Relaxed structures from a DFT study of F on O's site next to Na on Zn's site in ZnO (P63mc)

They can include metastable forms and reference structures, such as a clean host or a free molecule. Learned potentials proposed many of the starting structures, and made any amorphous part.

A periodic cell (FNaO69Zn69), relaxed in HSE06:
140
Lattice="0 11.2562 -5.221 8.1234 -8.4421 -5.221 -8.1234 -8.4421 -5.221" pbc="T T T"
O -0.003 -9.383 -13.684
O 0.004 -3.742 -13.677
Zn 0.008 -7.502 -13.051
Zn -3.253 -1.878 -13.054
Zn -1.626 -4.702 -13.042
Zn 1.625 -4.694 -13.015
Zn 0 -1.859 -13.032
Zn 3.249 -1.859 -13.032
O -0.007 -13.097 -11.075
O -1.627 -10.31 -11.082
O 1.625 -10.315 -11.076
O -3.249 -7.499 -11.076
O -1.617 -4.698 -11.064
O -3.227 -1.906 -11.075
O 0.004 -1.874 -11.058
O 3.246 -1.874 -11.058
O -4.711 0.854 -11.138
O -1.581 0.938 -11.069
O 1.625 0.933 -11.065
O 4.83 0.938 -11.069
O -0.014 -7.515 -11.047
O 3.263 -7.515 -11.048
O 1.625 -4.665 -11.03
Zn 1.625 -6.569 -10.483
Zn -4.859 -0.938 -10.458
Zn -1.631 -0.934 -10.45
Zn 4.88 -0.934 -10.45
Na -6.499 1.893 -10.475
Zn -0.168 -14.891 -10.384
Zn -1.647 -12.161 -10.441
Zn 1.625 -12.173 -10.437
Zn 0 -9.382 -10.444
Zn -1.621 -6.572 -10.438
Zn -3.242 -3.76 -10.445
Zn -0.006 -3.746 -10.429
Zn 3.255 -3.746 -10.429
Zn 1.625 -0.935 -10.431
Zn -3.228 1.846 -10.443
Zn 6.478 1.846 -10.443
Zn 0.017 1.879 -10.433
Zn 3.232 1.879 -10.433
O -1.624 -12.194 -8.459
O 1.625 -12.196 -8.457
O -3.235 -9.374 -8.485
O 0.003 -9.387 -8.459
O 3.247 -9.387 -8.459
O -4.86 -6.555 -8.462
O -1.625 -6.567 -8.451
O 1.624 -6.57 -8.477
O 4.874 -6.567 -8.451
O -6.499 -3.751 -8.461
O -3.246 -3.753 -8.459
O 6.494 -3.753 -8.459
O -4.871 -0.941 -8.464
O -1.622 -0.935 -8.462
O 4.871 -0.935 -8.461
O -3.244 1.878 -8.456
O 6.493 1.878 -8.456
O -4.878 4.7 -8.456
O -1.633 4.684 -8.465
O 1.625 4.69 -8.464
O 4.883 4.684 -8.465
O -0.005 -3.749 -8.446
O 3.254 -3.749 -8.446
O 1.625 -0.932 -8.444
O 0.008 1.879 -8.444
O 3.241 1.879 -8.444
O -6.499 1.892 -8.278
Zn 1.625 -4.699 -7.854
Zn -4.844 -10.344 -7.835
Zn -1.625 -10.315 -7.827
Zn 1.625 -10.316 -7.827
Zn 4.875 -10.315 -7.827
Zn -3.239 -7.518 -7.841
Zn 0.008 -7.509 -7.848
Zn 3.241 -7.509 -7.848
Zn -4.872 -4.671 -7.843
Zn -1.626 -4.693 -7.834
Zn 4.875 -4.693 -7.834
Zn -6.499 -1.862 -7.846
Zn -3.251 -1.87 -7.847
Zn -0.003 -1.874 -7.836
Zn 3.252 -1.874 -7.836
Zn 6.5 -1.87 -7.847
Zn -4.882 0.94 -7.83
Zn -1.626 0.94 -7.842
Zn 1.625 0.938 -7.812
Zn 4.875 0.94 -7.842
Zn -3.248 3.74 -7.821
Zn 0 3.761 -7.838
Zn 3.25 3.761 -7.838
Zn -1.621 6.564 -7.833
Zn 1.625 6.571 -7.836
O -3.249 -7.509 -5.851
O 0.008 -7.507 -5.856
O 3.241 -7.507 -5.856
O 6.498 -7.509 -5.851
F -6.499 -7.261 -5.927
O -4.867 -4.655 -5.854
O 1.625 -4.696 -5.868
O -3.248 -1.868 -5.861
O -1.625 0.943 -5.855
O 0.001 3.757 -5.85
O 3.248 3.757 -5.85
O -1.647 6.536 -5.854
O 1.625 6.565 -5.852
O -0.163 9.296 -5.917
O -1.634 -4.698 -5.849
O 4.883 -4.698 -5.849
O -0.002 -1.88 -5.849
O 3.251 -1.88 -5.849
O 1.625 0.932 -5.809
O -3.257 3.744 -5.843
Zn -1.602 -6.573 -5.227
Zn 1.625 -6.561 -5.228
Zn 4.851 -6.573 -5.227
Zn -4.707 -6.449 -5.163
Zn 0.002 -3.763 -5.242
Zn 3.247 -3.763 -5.242
Zn -3.227 -3.719 -5.22
Zn 1.625 -0.967 -5.225
Zn -4.874 -0.94 -5.223
Zn -1.626 -0.932 -5.239
Zn 4.875 -0.932 -5.239
Zn -3.253 1.87 -5.218
Zn -0.018 1.889 -5.249
Zn 3.267 1.889 -5.248
Zn -1.633 4.682 -5.224
Zn 1.625 4.702 -5.229
Zn -0.016 7.504 -5.237
O -0.001 -3.774 -3.268
O 3.25 -3.774 -3.268
O -1.639 -0.932 -3.264
O -3.25 -3.752 -3.238
O 1.625 -0.946 -3.218
O -0.015 1.888 -3.241
Zn 1.624 0.947 -2.843
Zn -0.03 -1.902 -2.615
Zn -1.636 0.925 -2.621
Zn -0.002 3.772 -2.623

A periodic cell (FNaO69Zn69), relaxed in DD-r2SCAN (23.1% exact exchange):
140
Lattice="0 11.1744 -5.1763 8.0644 -8.3808 -5.1763 -8.0644 -8.3808 -5.1763" pbc="T T T"
O -0.004 -9.316 -13.566
O 0.005 -3.714 -13.559
Zn 0.006 -7.448 -12.945
Zn -1.613 -4.667 -12.93
Zn 1.612 -4.658 -12.903
Zn -3.23 -1.864 -12.942
Zn -0.001 -1.845 -12.92
Zn 3.225 -1.845 -12.92
O -0.007 -13.001 -10.979
O -1.615 -10.236 -10.986
O 1.612 -10.24 -10.98
O -0.015 -7.46 -10.955
O 3.239 -7.46 -10.955
O -3.226 -7.445 -10.978
O -1.606 -4.663 -10.967
O -3.206 -1.892 -10.978
O 0.003 -1.86 -10.961
O 3.222 -1.86 -10.961
O -4.678 0.849 -11.04
O -1.569 0.932 -10.972
O 1.612 0.926 -10.969
O 4.794 0.932 -10.972
O 1.612 -4.631 -10.933
Zn -1.635 -12.074 -10.351
Zn -0.001 -9.314 -10.356
Zn -1.609 -6.525 -10.35
Zn 1.612 -6.522 -10.397
Zn -3.219 -3.733 -10.355
Zn -4.826 -0.932 -10.368
Zn -1.621 -0.926 -10.361
Zn 4.845 -0.926 -10.361
Zn -3.204 1.835 -10.352
Zn 6.428 1.835 -10.352
Na -6.452 1.888 -10.393
Zn -0.161 -14.786 -10.299
Zn 1.612 -12.083 -10.348
Zn -0.007 -3.719 -10.339
Zn 3.232 -3.719 -10.339
Zn 1.612 -0.928 -10.34
Zn 0.018 1.866 -10.342
Zn 3.207 1.866 -10.342
O -1.613 -12.106 -8.385
O 1.612 -12.107 -8.382
O -3.213 -9.307 -8.411
O 0.002 -9.32 -8.386
O 3.223 -9.32 -8.386
O -4.824 -6.507 -8.384
O -1.613 -6.52 -8.377
O 1.612 -6.523 -8.406
O 4.837 -6.52 -8.378
O -6.452 -3.724 -8.387
O -3.221 -3.726 -8.385
O -0.006 -3.722 -8.371
O 3.23 -3.722 -8.371
O 6.446 -3.726 -8.385
O -4.835 -0.936 -8.389
O -1.61 -0.928 -8.387
O 1.612 -0.924 -8.369
O 4.835 -0.928 -8.387
O -3.219 1.866 -8.381
O 0.009 1.866 -8.368
O 3.216 1.866 -8.368
O 6.444 1.866 -8.381
O -4.844 4.667 -8.383
O -1.623 4.65 -8.391
O 1.612 4.656 -8.39
O 4.848 4.65 -8.391
O -6.452 1.88 -8.212
Zn -4.811 -10.269 -7.771
Zn -1.615 -10.24 -7.759
Zn 1.612 -10.241 -7.76
Zn 4.839 -10.24 -7.759
Zn -3.215 -7.464 -7.775
Zn 0.008 -7.455 -7.782
Zn 3.216 -7.455 -7.782
Zn -1.615 -4.66 -7.767
Zn 1.612 -4.667 -7.79
Zn 4.839 -4.66 -7.767
Zn -4.837 -4.635 -7.776
Zn -3.227 -1.857 -7.781
Zn -0.003 -1.86 -7.769
Zn 3.228 -1.86 -7.769
Zn 6.451 -1.857 -7.781
Zn -6.452 -1.848 -7.778
Zn -4.846 0.933 -7.769
Zn -1.614 0.933 -7.774
Zn 4.838 0.933 -7.774
Zn -3.227 3.714 -7.754
Zn -0.002 3.735 -7.77
Zn 3.226 3.734 -7.77
Zn -1.61 6.517 -7.766
Zn 1.612 6.524 -7.769
Zn 1.612 0.932 -7.74
F -6.452 -7.201 -5.878
O -0.162 9.23 -5.864
O -3.227 -7.455 -5.8
O 0.007 -7.453 -5.805
O 3.217 -7.453 -5.805
O 6.452 -7.455 -5.8
O -1.624 -4.666 -5.797
O 1.612 -4.662 -5.818
O 4.848 -4.666 -5.797
O -4.834 -4.62 -5.802
O -3.224 -1.855 -5.81
O -0.002 -1.867 -5.797
O 3.227 -1.867 -5.797
O -1.613 0.936 -5.802
O 1.612 0.925 -5.753
O -3.234 3.717 -5.791
O 0 3.73 -5.798
O 3.224 3.729 -5.798
O -1.634 6.489 -5.802
O 1.612 6.516 -5.802
Zn -1.592 -6.527 -5.183
Zn 1.612 -6.514 -5.183
Zn 4.816 -6.527 -5.183
Zn -3.205 -3.693 -5.175
Zn 0.001 -3.737 -5.2
Zn 3.224 -3.737 -5.2
Zn 1.612 -0.96 -5.179
Zn -4.839 -0.933 -5.18
Zn -1.615 -0.926 -5.195
Zn 4.84 -0.926 -5.195
Zn -3.231 1.856 -5.174
Zn -0.019 1.875 -5.2
Zn 3.243 1.875 -5.2
Zn -1.621 4.647 -5.179
Zn 1.612 4.667 -5.184
Zn -0.014 7.449 -5.191
Zn -4.68 -6.405 -5.122
O -3.227 -3.725 -3.208
O -0.001 -3.747 -3.24
O 3.226 -3.747 -3.24
O -1.627 -0.926 -3.235
O 1.612 -0.938 -3.186
O -0.016 1.874 -3.208
Zn 1.612 0.941 -2.81
Zn -0.029 -1.888 -2.595
Zn -1.625 0.917 -2.599
Zn -0.003 3.745 -2.599

A periodic cell (FNaO69Zn69), relaxed in r2SCAN:
140
Lattice="0 11.2083 -5.2113 8.0889 -8.4062 -5.2113 -8.0889 -8.4062 -5.2113" pbc="T T T"
O -0.004 -9.344 -13.661
O 0.005 -3.726 -13.652
Zn 0.008 -7.471 -13.03
Zn -1.618 -4.682 -13.015
Zn 1.617 -4.673 -12.99
Zn -3.24 -1.87 -13.026
Zn -0.001 -1.85 -13.004
Zn 3.235 -1.85 -13.004
O -0.007 -13.036 -11.057
O -1.62 -10.266 -11.064
O 1.617 -10.27 -11.058
O -3.236 -7.467 -11.056
O -3.215 -1.899 -11.056
O -4.693 0.851 -11.118
O -0.015 -7.483 -11.033
O 3.249 -7.483 -11.033
O -1.61 -4.679 -11.044
O 1.617 -4.646 -11.011
O 0.003 -1.866 -11.038
O 3.232 -1.866 -11.038
O -1.573 0.935 -11.049
O 1.617 0.928 -11.046
O 4.807 0.935 -11.049
Zn 1.617 -6.542 -10.464
Na -6.471 1.905 -10.465
Zn -0.169 -14.824 -10.363
Zn -1.642 -12.109 -10.417
Zn 1.617 -12.119 -10.414
Zn -0.001 -9.342 -10.423
Zn -1.614 -6.546 -10.417
Zn -3.228 -3.746 -10.422
Zn -0.007 -3.731 -10.407
Zn 3.241 -3.731 -10.407
Zn -4.841 -0.935 -10.435
Zn -1.626 -0.93 -10.428
Zn 1.617 -0.931 -10.407
Zn 4.86 -0.93 -10.428
Zn -3.214 1.838 -10.419
Zn 6.448 1.838 -10.419
Zn 0.018 1.872 -10.408
Zn 3.216 1.872 -10.408
O -3.222 -9.336 -8.471
O 1.617 -6.543 -8.466
O -4.85 -0.938 -8.45
O -1.628 4.664 -8.451
O 4.863 4.664 -8.451
O -1.618 -12.143 -8.444
O 1.617 -12.144 -8.441
O 0.002 -9.349 -8.445
O 3.233 -9.349 -8.445
O -4.836 -6.525 -8.444
O -1.617 -6.54 -8.437
O 4.852 -6.541 -8.437
O -6.472 -3.734 -8.447
O -3.23 -3.737 -8.445
O -0.005 -3.733 -8.431
O 3.24 -3.733 -8.431
O 6.465 -3.737 -8.445
O -1.615 -0.931 -8.447
O 1.617 -0.927 -8.429
O 4.849 -0.931 -8.447
O -3.23 1.871 -8.441
O 0.009 1.872 -8.428
O 3.226 1.872 -8.428
O 6.464 1.87 -8.441
O -4.859 4.681 -8.441
O 1.617 4.67 -8.449
O -6.471 1.884 -8.274
Zn -4.824 -10.302 -7.82
Zn -1.619 -10.271 -7.808
Zn 1.617 -10.272 -7.809
Zn 4.854 -10.271 -7.808
Zn -3.224 -7.488 -7.824
Zn 0.009 -7.478 -7.831
Zn 3.225 -7.478 -7.831
Zn -1.619 -4.674 -7.816
Zn 1.617 -4.681 -7.84
Zn 4.853 -4.674 -7.817
Zn -4.851 -4.648 -7.825
Zn -6.472 -1.854 -7.828
Zn -3.236 -1.862 -7.831
Zn -0.003 -1.865 -7.818
Zn 3.237 -1.865 -7.818
Zn 6.471 -1.862 -7.831
Zn -4.862 0.935 -7.819
Zn -1.618 0.936 -7.824
Zn 1.617 0.935 -7.789
Zn 4.853 0.936 -7.824
Zn -3.237 3.725 -7.803
Zn -0.001 3.746 -7.82
Zn 3.236 3.746 -7.82
Zn -1.614 6.536 -7.815
Zn 1.617 6.544 -7.818
F -6.472 -7.214 -5.923
O 1.617 -4.677 -5.861
O -3.234 -1.86 -5.853
O -0.161 9.257 -5.907
O -3.237 -7.48 -5.842
O 0.007 -7.476 -5.847
O 3.227 -7.476 -5.847
O 6.471 -7.48 -5.842
O -1.629 -4.68 -5.84
O 4.863 -4.68 -5.84
O -4.848 -4.63 -5.846
O -0.002 -1.873 -5.839
O 3.236 -1.873 -5.839
O -1.619 0.939 -5.845
O 1.617 0.927 -5.797
O -3.244 3.727 -5.833
O 0 3.741 -5.84
O 3.234 3.741 -5.84
O -1.639 6.508 -5.844
O 1.617 6.536 -5.843
Zn -1.597 -6.547 -5.214
Zn 1.617 -6.534 -5.215
Zn 4.831 -6.547 -5.214
Zn -4.686 -6.418 -5.152
Zn -3.214 -3.703 -5.206
Zn 0.001 -3.749 -5.232
Zn 3.233 -3.749 -5.232
Zn 1.617 -0.963 -5.208
Zn -4.854 -0.936 -5.211
Zn -1.62 -0.929 -5.228
Zn 4.854 -0.929 -5.228
Zn -3.241 1.861 -5.206
Zn -0.019 1.881 -5.233
Zn 3.253 1.881 -5.232
Zn -1.627 4.66 -5.211
Zn 1.617 4.681 -5.216
Zn -0.014 7.472 -5.224
O -0.001 -3.759 -3.265
O 3.236 -3.759 -3.265
O -1.632 -0.929 -3.26
O -3.236 -3.737 -3.233
O 1.617 -0.943 -3.208
O -0.018 1.882 -3.233
Zn 1.617 0.946 -2.829
Zn -0.03 -1.895 -2.609
Zn -1.63 0.918 -2.613
Zn -0.004 3.758 -2.614
